Relaxed structures: amorphous La65Si18Nb17 oxide

A learned potential made each cell by melting and quenching, and DFT then relaxed it at 0 K.

A cell of the glass, with its volume free (La24Nb6O65Si7), relaxed in r2SCAN+rVV10:
102
Lattice="11.5828 0 0 0 11.5828 0 0 0 11.5828" pbc="T T T"
O 1.295 0.614 0.18
O 4.639 9.951 0.23
Nb 2.946 11.025 0.212
O 8.595 1.011 0.271
La 7.987 3.201 0.414
O 3.94 1.026 0.643
La 10.546 6.447 0.566
La 1.543 3.012 0.694
O 5.632 3.128 0.796
Si 4.508 4.316 0.751
O 5.172 5.79 0.775
La 6.712 11.263 0.966
O 8.24 7.851 1.099
La 10.525 11.558 1.051
La 3.981 7.873 1.279
O 10.965 2.457 1.623
O 0.463 4.886 1.925
O 10.6 8.629 1.855
O 3.47 4.028 2.019
O 8.582 10.318 2.112
O 2.541 10.551 2.167
O 9.241 5.085 2.256
Si 9.015 8.789 2.288
O 6.983 1.442 2.7
O 5.904 8.121 2.713
La 4.584 1.859 2.777
Nb 10.614 3.909 2.802
O 2.376 7.347 2.789
O 0.215 11.209 2.956
O 5.141 10.861 3.092
O 2.254 1.473 3.29
Si 1.772 11.508 3.275
O 6.615 3.87 3.532
La 7.226 6.22 3.547
La 0.687 8.816 3.526
O 9.136 2.725 3.573
Si 7.538 2.531 3.744
O 8.727 8.085 3.707
La 2.256 5.399 4.015
Nb 5.627 9.388 4.063
O 11.342 4.093 4.52
O 4.773 5.702 4.698
O 0.253 6.783 4.681
O 2.057 10.805 4.746
O 7.038 10.221 4.952
O 4.626 1.742 5.147
O 4.193 8.801 5.122
O 9.04 5.547 5.249
O 10.72 9.777 5.23
O 7.379 2.28 5.34
O 6.464 7.555 5.504
O 0.016 1.265 5.633
O 2.748 3.838 5.836
La 5.449 3.759 5.87
Nb 10.677 6.015 5.925
La 2.45 1.435 5.978
La 9.741 2.707 6.015
O 2.746 6.906 6.156
Nb 4.637 6.984 6.226
La 8.449 8.888 6.223
O 9.074 0.461 6.272
Nb 10.815 11.251 6.341
La 6.316 0.35 6.39
La 2.703 9.541 6.882
O 10.266 7.394 7.104
O 11.459 4.763 7.174
O 4.264 11.114 7.295
O 4.701 5.375 7.466
O 0.868 10.981 7.455
O 8.215 4.077 7.632
O 9.849 10.163 7.762
O 6.186 2.34 7.937
La 2.272 4.538 7.901
O 4.773 8.017 7.871
O 7.14 10.312 7.895
O 2.765 2.347 8.212
O 10.58 1.714 8.273
Si 7.284 3.301 8.695
O 1.824 8.571 8.895
La 10.999 8.844 9.122
La 10.347 3.882 9.205
La 8.676 0.134 9.347
La 5.406 9.908 9.346
La 0.894 0.877 9.36
O 8.329 2.504 9.664
La 5.254 6.111 9.718
O 6.41 4.107 9.809
La 4.586 1.946 9.911
O 3.151 11.359 9.932
O 0.794 3.237 10.12
O 6.187 0.395 10.232
O 10.753 10.927 10.307
O 9.34 7.694 10.364
Si 1.981 7.938 10.383
O 6.606 7.747 10.478
O 0.638 7.032 10.589
O 3.348 7.107 10.586
O 3.646 4.064 10.94
O 7.884 9.897 10.91
O 9.557 4.681 11.136
Si 8.008 8.296 11.065
O 2.029 9.137 11.508

A cell of the glass, with its volume free (La24Nb6O63Si6), relaxed in r2SCAN+rVV10:
99
Lattice="11.3853 0 0 0 11.3853 0 0 0 11.3853" pbc="T T T"
Si 4.836 8.469 0.19
La 1.301 1.255 0.294
O 3.797 4.405 0.352
La 1.636 4.964 0.741
Si 7.543 5.33 0.658
O 3.802 9.683 0.703
O 0.466 7.229 0.758
O 6.017 0.437 0.879
O 9.113 8.27 0.953
O 7.732 3.778 1.1
O 10.502 1.859 1.23
Nb 10.15 6.717 1.289
O 10.527 4.758 1.441
O 5.512 7.933 1.546
Nb 4.326 0.026 1.573
La 8.208 0.979 1.639
O 7.595 6.172 2.066
O 2.493 0.211 2.242
O 1.458 3.015 2.158
La 4.884 5.586 2.29
O 4.613 2.043 2.54
O 2.728 6.261 2.61
La 11.011 9.758 2.554
O 8.908 10.514 2.72
Nb 11.072 2.802 2.93
O 10.182 7.024 3.124
La 7.358 8.511 3.143
O 5.027 10.448 3.087
La 3.438 8.604 3.233
O 9.164 2.513 3.414
O 1.207 8.647 3.632
O 6.894 1.234 3.669
Si 5.741 2.361 3.72
O 6.223 3.916 3.68
La 8.599 4.754 3.709
O 10.99 4.34 4.027
O 5.296 7.272 3.965
O 0.192 1.408 4.063
La 2.629 1.684 4.244
La 1.062 6.213 4.459
O 2.737 4.288 4.9
O 10.677 10.046 4.997
La 9.255 0.7 5.146
O 4.922 2.086 5.127
O 7.663 9.877 5.112
O 8.028 6.93 5.172
O 2.97 11.064 5.363
O 2.662 7.616 5.497
La 5.709 11.103 5.503
La 1.389 9.554 6.047
La 4.706 6.835 6.134
O 8.915 4.755 6.218
O 7.402 1.249 6.503
Si 2.66 4.097 6.502
La 9.188 8.908 6.528
Si 7.93 6.07 6.551
O 4.993 9.126 6.589
O 6.51 5.347 6.735
O 11.344 7.243 6.663
O 10.129 2.506 6.754
O 2.637 2.495 6.926
O 1.245 4.752 7.02
La 5.982 3.117 7.093
O 3.913 4.788 7.275
Si 9.328 3.722 7.425
O 9.917 11.011 7.565
O 8.478 6.896 7.798
O 5.568 11.344 8.08
La 0.601 2.597 8.24
Nb 0.156 6.244 8.232
O 7.353 9.441 8.273
O 8.099 3.306 8.371
O 10.371 4.554 8.443
Nb 5.381 9.261 8.432
O 5.228 7.337 8.483
O 0.637 9.533 8.46
La 7.934 0.527 8.76
La 3.631 0.8 8.854
O 3.646 9.767 9.133
O 1.371 0.629 9.22
O 4.992 2.904 9.184
O 1.808 6.383 9.168
Nb 10.926 10.865 9.331
O 10.668 7.266 9.46
O 10.319 1.341 9.572
La 4.278 5.507 9.611
La 8.275 8.061 10.017
O 9.328 10.166 10.051
La 1.766 8.61 10.335
O 0.792 3.374 10.509
O 5.957 8.964 10.516
O 7.804 1.778 10.746
La 9.614 3.345 10.776
O 3.761 7.362 11.039
O 6.18 5.479 11.216
O 8.821 5.846 11.16
O 0.406 10.411 11.176
O 3.676 1.077 11.255
La 5.604 2.683 11.369

A cell of the glass, with its volume free (La23Nb7O64Si6), relaxed in r2SCAN+rVV10:
100
Lattice="11.432 0 0 0 11.432 0 0 0 11.432" pbc="T T T"
La 3.273 4.606 0.015
O 0.844 5.053 0.015
La 8.411 0.526 0.053
Nb 6.011 7.854 0.105
La 1.793 9.578 0.065
O 4.406 8.786 0.304
O 0.705 0.282 0.357
O 9.848 9.878 0.704
O 7.344 2.769 0.809
Si 0.712 6.478 0.765
O 2.198 7.138 0.842
La 7.759 5.148 0.946
O 6.015 0.509 1.01
O 4.612 2.81 1.148
La 2.963 1.083 1.253
O 9.107 7.144 1.302
Si 6.031 2.115 1.491
O 9.866 1.585 1.583
O 6.454 7.518 1.837
O 1.208 2.64 2.021
O 0.057 6.377 2.263
O 2.029 10.416 2.368
La 11.049 11.226 2.435
O 2.707 4.803 2.502
La 3.952 6.992 2.484
O 6.109 4.862 2.558
O 9.392 4.592 2.712
O 8.48 10.749 3.043
O 6.289 1.968 3.124
Si 1.701 3.714 3.13
Si 10.651 5.414 3.276
La 8.652 8.187 3.347
O 4.758 9.115 3.365
La 6.228 10.986 3.532
O 3.91 0.4 3.581
La 8.737 2.439 3.725
O 2.457 8.136 3.785
O 0.372 4.409 3.875
Nb 3.064 10.03 3.961
Si 6.191 5.311 4.085
O 10.409 9.442 4.338
O 2.293 2.883 4.386
O 7.258 6.533 4.419
O 10.366 0.82 4.487
O 4.761 5.997 4.486
O 10.178 6.416 4.475
La 4.506 2.577 4.84
O 6.619 4.071 5.067
Nb 9.182 10.86 5.121
La 0.776 7.65 5.228
O 7.728 0.734 5.298
O 7.753 9.357 5.286
O 1.75 10.181 5.312
O 4.554 10.13 5.544
O 9.716 3.386 5.731
La 5.578 7.884 5.79
La 8.574 5.328 6.148
La 0.569 3.136 6.331
O 4.83 1.108 6.603
O 3.152 8.036 6.779
O 3.132 3.45 6.855
O 1.407 5.58 6.891
O 9.691 10.827 6.944
Si 4.779 10.943 6.917
O 4.752 5.928 7.116
O 11.336 8.303 7.138
O 7.21 7.103 7.303
La 0.738 10.576 7.393
O 1.309 1.293 7.529
O 6.19 10.435 7.529
Nb 3.168 5.159 7.623
La 7.42 1.363 7.893
La 8.233 9.165 7.947
O 9.727 5.636 8.12
O 3.65 10.546 8.051
O 7.721 3.888 8.199
Nb 3.327 8.338 8.544
La 3.306 1.827 8.816
O 11.342 3.597 8.754
La 6.263 5.707 8.938
La 0.117 6.824 8.878
Nb 9.519 3.892 9.108
O 2.684 6.598 9.106
O 3.965 4.304 9.168
O 5.126 8.243 9.169
O 1.689 9.099 9.198
O 5.584 1.395 9.267
O 7.884 11.087 9.392
O 9.79 8.464 9.502
O 9.236 2.038 9.652
La 5.455 10.727 10.14
O 7.636 6.981 10.516
O 2.325 2.608 10.805
O 9.51 4.533 10.818
O 3.317 11.251 10.792
O 5.341 6.014 11.254
O 11.301 7.568 11.306
Nb 9.213 8.342 11.285
O 7.363 9.321 11.334
La 0.028 2.615 11.355

A cell of the glass, with its volume free (La24Nb6O65Si7), relaxed in r2SCAN+rVV10:
102
Lattice="11.7124 0 0 0 11.7124 0 0 0 11.7124" pbc="T T T"
Nb 1.35 3.845 0.021
Si 8.027 4.669 0.15
O 2.954 0.253 0.284
O 0.344 11.015 0.282
La 4.284 5.982 0.436
O 9.109 5.841 0.521
O 8.374 9.678 0.463
La 4.374 9.981 0.535
O 1.061 1.942 0.559
O 11.398 4.501 0.577
La 6.965 1.193 1.199
O 8.089 3.512 1.275
O 5.428 7.959 1.313
La 7.726 7.648 1.477
La 10.313 10.216 1.644
O 5.338 2.772 1.651
O 2.238 4.283 1.681
La 3.292 2.071 1.944
O 8.798 0.178 2.215
O 3.192 9.111 2.436
O 5.148 11.425 2.459
La 10.05 4.628 2.617
O 4.441 5.691 2.654
O 9.871 7.893 2.655
O 0.454 8.896 2.927
La 6.337 4.158 3.192
O 7.994 5.694 3.15
O 10.531 2.391 3.439
O 0.157 6.188 3.434
O 2.665 11.703 3.375
Si 11.222 7.675 3.513
Nb 9.241 1.064 3.801
O 7.616 2.065 3.79
La 4.948 7.872 3.751
O 7.126 8.266 3.782
Si 4.263 11.454 3.817
La 2.45 5.253 3.889
Nb 2.06 9.398 3.906
O 10.739 11.359 3.881
O 2.488 2.913 4.087
La 0.819 1.198 4.508
O 2.319 7.768 4.745
O 4.082 10.055 4.698
O 4.757 0.882 4.851
O 10.869 7.97 5.088
O 9.654 4.827 5.232
O 4.698 5.87 5.169
La 8.437 7.069 5.165
O 1.273 10.366 5.359
O 8.772 0.318 5.517
O 5.899 3.607 5.489
La 10.428 10.324 6.12
O 11.032 2.49 6.205
La 3.595 2.709 6.236
Si 5.618 5.074 6.211
La 6.82 1.42 6.274
O 1.962 1.11 6.422
O 2.056 4.973 6.444
O 6.935 5.921 6.637
La 0.7 6.783 6.665
Nb 9.891 3.835 6.792
La 3.291 10.871 6.915
O 8.717 8.709 6.981
O 8.114 3.326 7.331
O 4.438 8.576 7.354
O 4.818 0.816 7.631
O 4.906 4.6 7.602
O 10.855 5.176 7.724
O 11.526 11.293 7.79
O 11.057 8.17 7.986
La 0.553 1.874 8.285
O 7.813 0.667 8.367
O 2.848 2.665 8.423
Si 9.448 8.28 8.379
O 10.06 2.686 8.81
La 2.873 4.88 8.873
O 1.97 7.219 8.947
La 6.756 5.398 9.027
O 2.742 9.862 8.959
O 8.811 6.941 9.069
Nb 4.055 8.387 9.102
Nb 8.286 2.195 9.371
O 9.505 9.56 9.396
O 6.457 2.905 9.546
O 4.645 6.52 9.621
La 0.283 9.977 9.56
La 4.423 1.626 9.866
O 0.762 3.953 9.881
O 1.34 0.519 9.977
O 5.443 9.251 10.007
La 7.537 10.609 10.116
La 10.6 5.563 10.207
O 8.538 4.209 10.365
Si 1.69 7.321 10.606
O 0.17 7.769 10.839
O 8.449 1.142 10.901
O 3.288 3.479 11.068
O 5.76 0.078 11.25
O 1.978 5.833 11.185
O 2.939 8.216 11.151
Si 1.395 0.472 11.584
O 6.588 5.419 11.694

A cell of the glass, with its volume free (La24Nb6O65Si7), relaxed in r2SCAN+rVV10:
102
Lattice="11.6266 0 0 0 11.6266 0 0 0 11.6266" pbc="T T T"
La 11.043 4.385 0.136
O 2.783 0.644 0.254
O 0.047 9.157 0.417
La 0.503 11.499 0.437
Si 8.704 0.381 0.56
O 7.396 11.019 0.585
La 3.407 5.674 0.875
O 9.126 6.132 1.14
La 4.866 11.474 1.132
O 8.455 1.862 1.174
O 1.859 3.684 1.344
O 9.846 11.225 1.419
Si 7.552 5.747 1.499
La 8.297 8.96 1.529
O 5.317 2.148 1.63
O 7.32 4.277 2.096
La 1.579 8.707 2.125
O 1.058 5.881 2.398
O 10.977 3.923 2.48
O 7.037 6.87 2.53
O 3.734 7.44 2.519
Si 0.97 4.184 2.604
O 6.278 9.55 2.615
O 3.548 10.064 2.618
O 0.77 10.904 2.85
O 4.285 4.647 3.108
O 9.902 8.628 3.171
Nb 4.708 2.784 3.266
La 8.751 2.736 3.435
La 10.349 6.383 3.472
Nb 4.831 8.835 3.453
O 8.192 0.495 3.799
O 3.833 1.292 3.898
O 1.58 3.797 4.011
La 10.203 10.866 3.963
O 6.196 2.881 4.328
La 2.688 6.101 4.33
O 1.691 8.312 4.374
O 8.825 4.984 4.599
La 6.5 5.55 4.63
La 2.42 11.001 4.721
O 4.988 7.374 4.767
O 10.637 1.749 4.971
O 4.82 10.044 4.994
O 11.476 6.036 5.409
La 6.737 0.399 5.49
O 8.238 10.047 5.632
O 8.19 2.3 5.887
O 3.165 4.239 5.989
O 7.726 7.078 5.991
O 11.319 10.365 6.113
La 1.151 2.916 6.152
Si 9.707 1.998 6.288
O 1.94 0.898 6.399
La 0.779 8.016 6.541
O 2.934 6.747 6.65
La 9.636 5.541 6.83
Nb 8.302 8.66 6.85
O 2.652 9.707 6.782
O 5.235 5.551 7.03
La 4.643 8.497 6.962
O 10.385 3.254 7.116
Si 3.628 5.325 7.056
O 9.999 7.832 7.118
O 9.765 0.774 7.36
Nb 10.769 10.675 7.892
O 6.244 0.576 7.953
O 6.8 8.848 7.96
O 0.724 6.169 8.3
O 9.099 9.988 8.398
La 2.527 11.332 8.401
O 0.304 9.315 8.506
O 3.142 4.925 8.578
O 0.991 3.467 8.749
O 8.004 6.034 8.847
O 3.894 1.675 8.894
O 4.526 10.03 8.939
Si 5.519 1.582 9.026
Si 1.513 4.981 9.031
O 0.12 0.237 9.064
O 6.242 3.054 9.105
La 5.639 5.335 9.336
O 4.367 7.37 9.345
La 10.316 2.141 9.387
La 7.032 10.496 9.714
La 0.678 7.913 10.31
O 2.283 9.886 10.326
Nb 3.915 8.883 10.389
O 5.816 0.945 10.547
Nb 8.671 6.389 10.533
O 10.509 6.38 10.45
O 9.017 0.537 10.582
O 9.062 4.062 10.658
O 1.549 5.201 10.658
La 2.651 2.623 10.822
O 8.25 8.176 10.855
O 0.11 2.184 11.226
O 4.52 4.194 11.175
La 6.866 3.034 11.539
O 5.285 9.469 11.482
O 6.926 5.745 11.575
O 2.746 7.717 11.598

A cell of the glass, with its volume free (La24Nb6O65Si7), relaxed in r2SCAN+rVV10:
102
Lattice="11.6219 0 0 0 11.6219 0 0 0 11.6219" pbc="T T T"
O 2.467 3.955 0.009
La 8.576 8.461 0.118
O 6.193 4.546 0.214
La 9.933 4.568 0.187
La 9.727 0.632 0.298
La 1.781 9.877 0.319
Si 6.748 6.001 0.654
O 8.432 2.681 0.937
O 8.284 6.003 1.257
O 4.018 11.092 1.283
La 1.262 2.3 1.356
O 0.335 5.309 1.431
O 3.015 6.262 1.37
O 3.731 2.044 1.516
O 0.657 0.03 1.624
La 4.422 4.331 1.811
O 9.236 10.385 1.757
O 5.804 6.453 1.927
La 4.781 8.904 2.208
O 2.419 8.926 2.307
O 7.514 8.505 2.374
O 10.089 3.875 2.53
O 6.267 2.831 2.748
O 6.564 11.105 2.715
Nb 8.151 2.973 2.879
Si 11.416 4.714 2.903
Nb 8.04 10.154 3.155
La 4.847 0.966 3.447
O 0.965 3.717 3.386
La 1.954 6.924 3.411
La 1.778 10.91 3.592
O 8.789 1.507 3.743
O 11.216 5.985 3.864
La 7.505 6.593 3.936
O 2.575 1.405 4.012
O 3.636 4.885 3.988
O 4.122 10.378 4.085
O 7.995 4.314 4.24
O 4.071 7.547 4.438
O 0.904 8.669 4.716
O 9.126 10.523 4.713
O 7.041 8.989 4.927
O 9.142 7.552 5.408
O 5.796 1.673 5.52
La 2.037 3.113 5.488
O 0.328 11.165 5.5
O 5.965 5.849 5.579
Nb 4.001 5.895 5.659
O 1.95 5.967 5.784
La 10.033 1.014 5.924
La 4.748 9.356 6.026
Si 0.583 9.632 5.978
La 11.251 6.632 6.089
Nb 8.575 9.215 6.16
O 11.61 2.59 6.345
La 6.586 3.738 6.413
O 4.036 4.194 6.633
O 10.831 8.987 6.618
O 6.51 10.938 6.687
Si 5.632 0.692 6.813
O 4.102 0.116 6.857
O 1.837 9.602 7.027
O 4.212 7.124 7.223
O 9.213 10.821 7.347
O 8.984 3.077 7.356
O 8.091 5.57 7.409
O 7.803 8.617 7.779
O 6.197 1.515 8.101
Si 9.073 4.519 8.096
O 10.596 5.231 8.066
O 2.111 2.516 8.268
La 2.391 0.152 8.447
O 0.353 7.307 8.467
O 0.007 0.442 8.55
La 6.39 6.788 8.58
O 5.937 4.458 8.707
La 11.507 2.667 8.851
La 2.652 7.969 8.914
O 5.025 8.983 8.919
La 10.993 9.824 8.866
La 7.479 10.978 8.959
La 3.71 3.899 9.189
Si 11.116 6.268 9.36
O 8.927 4.23 9.69
O 1.608 9.935 9.678
O 3.081 5.993 10.035
O 8.367 1.042 10.175
La 7.016 2.866 10.242
O 0.291 5.136 10.228
O 9.941 6.944 10.226
O 4.624 11.2 10.186
Si 5.08 9.619 10.429
O 9.544 10.172 10.544
O 4.782 2.281 10.608
O 2.244 0.831 10.998
O 6.786 6.974 10.966
O 6.62 9.709 10.969
O 1.187 7.585 11.243
O 11.148 2.448 11.361
O 4.016 8.837 11.364
Nb 3.961 0.883 11.599
Nb 1.893 5.844 11.564
